Relaxed crystal structures

MnW2O6 (P42/mnm), relaxed in r2SCAN+U:
{"group": "P4_2/mnm", "cell": {"a": 4.794, "c": 8.826}, "sites": [["Mn", "2a", 0, 0, 0], ["W", "4e", 0, 0, 0.3505], ["O", "4f", 0.2867, 0.2867, 0], ["O", "8j", 0.2748, 0.2748, 0.3186]]}

MnTiWO6 (P42nm), relaxed in r2SCAN+U:
{"group": "P4_2nm", "cell": {"a": 4.691, "c": 9.101}, "sites": [["Mn", "2a", 0, 0, 0], ["W", "2a", 0, 0, 0.3345], ["Ti", "2a", 0, 0, 0.6686], ["O", "4c", 0.316, 0.316, 0.9997], ["O", "4c", 0.2887, 0.2887, 0.3222], ["O", "4c", 0.2939, 0.2939, 0.6878]]}

MnVWO6 (P42nm), relaxed in r2SCAN+U:
{"group": "P4_2nm", "cell": {"a": 4.621, "c": 9.144}, "sites": [["Mn", "2a", 0, 0, 0], ["W", "2a", 0, 0, 0.3361], ["V", "2a", 0, 0, 0.6666], ["O", "4c", 0.3148, 0.3148, -0.0019], ["O", "4c", 0.2893, 0.2893, 0.3224], ["O", "4c", 0.2871, 0.2871, 0.684]]}

MnWMoO6 (Pc), relaxed in r2SCAN+U:
{"group": "Pc", "cell": {"a": 4.728, "b": 4.742, "c": 10.371, "beta": 116.39}, "sites": [["Mn", "2a", 0, 0.2458, 0], ["W", "2a", 0.3311, 0.257, 0.3358], ["Mo", "2a", 0.6728, 0.2447, 0.6709], ["O", "2a", 0.0508, 0.0297, 0.8296], ["O", "2a", 0.3103, 0.4424, 0.4927], ["O", "2a", 0.3969, 0.0495, 0.1883], ["O", "2a", 0.62, 0.4601, 0.8256], ["O", "2a", 0.6878, 0.072, 0.4975], ["O", "2a", 0.9925, 0.4545, 0.1874]]}

Sr2MnWO6 (P21/c), relaxed in PBEsol:
{"group": "P2_1/n", "cell": {"a": 5.62, "b": 5.639, "c": 7.93, "beta": 90.1}, "sites": [["Sr", "4e", 0.995, 0.0289, 0.2494], ["Mn", "2c", 0, 0.5, 0], ["W", "2b", 0.5, 0, 0], ["O", "4e", 0.0644, 0.4868, 0.2614], ["O", "4e", 0.7042, 0.2714, 0.0346], ["O", "4e", 0.2306, 0.2069, 0.967]]}

MnNbWO6 (P42nm), relaxed in r2SCAN+U:
{"group": "P4_2nm", "cell": {"a": 4.712, "c": 9.45}, "sites": [["Mn", "2a", 0, 0, 0], ["W", "2a", 0, 0, 0.3328], ["Nb", "2a", 0, 0, 0.6599], ["O", "4c", 0.3116, 0.3116, 0], ["O", "4c", 0.2854, 0.2854, 0.3195], ["O", "4c", 0.2915, 0.2915, 0.6783]]}

MnTaWO6 (P42nm), relaxed in r2SCAN+U:
{"group": "P4_2nm", "cell": {"a": 4.717, "c": 9.438}, "sites": [["Mn", "2a", 0, 0, 0], ["W", "2a", 0, 0, 0.3319], ["Ta", "2a", 0, 0, 0.6606], ["O", "4c", 0.3126, 0.3126, -0.0009], ["O", "4c", 0.2858, 0.2858, 0.3168], ["O", "4c", 0.2919, 0.2919, 0.6767]]}

Pb2MnWO6 (R3), relaxed in r2SCAN+U:
{"group": "R3", "cell": {"a": 5.766, "c": 14.034}, "sites": [["Pb", "3a", 0, 0, 0.272], ["Pb", "3a", 0, 0, 0.7651], ["Mn", "3a", 0, 0, 0.0074], ["W", "3a", 0, 0, 0.501], ["O", "9b", 0.243, 0.3683, 0.0764], ["O", "9b", 0.7817, 0.6521, 0.9027]]}

Sr2MnWO6 (R-3), relaxed in r2SCAN+U:
{"group": "R-3", "cell": {"a": 5.599, "c": 13.639}, "sites": [["Sr", "6c", 0, 0, 0.2505], ["Mn", "3a", 0, 0, 0], ["W", "3b", 0, 0, 0.5], ["O", "18f", 0.0127, 0.4652, 0.2477]]}
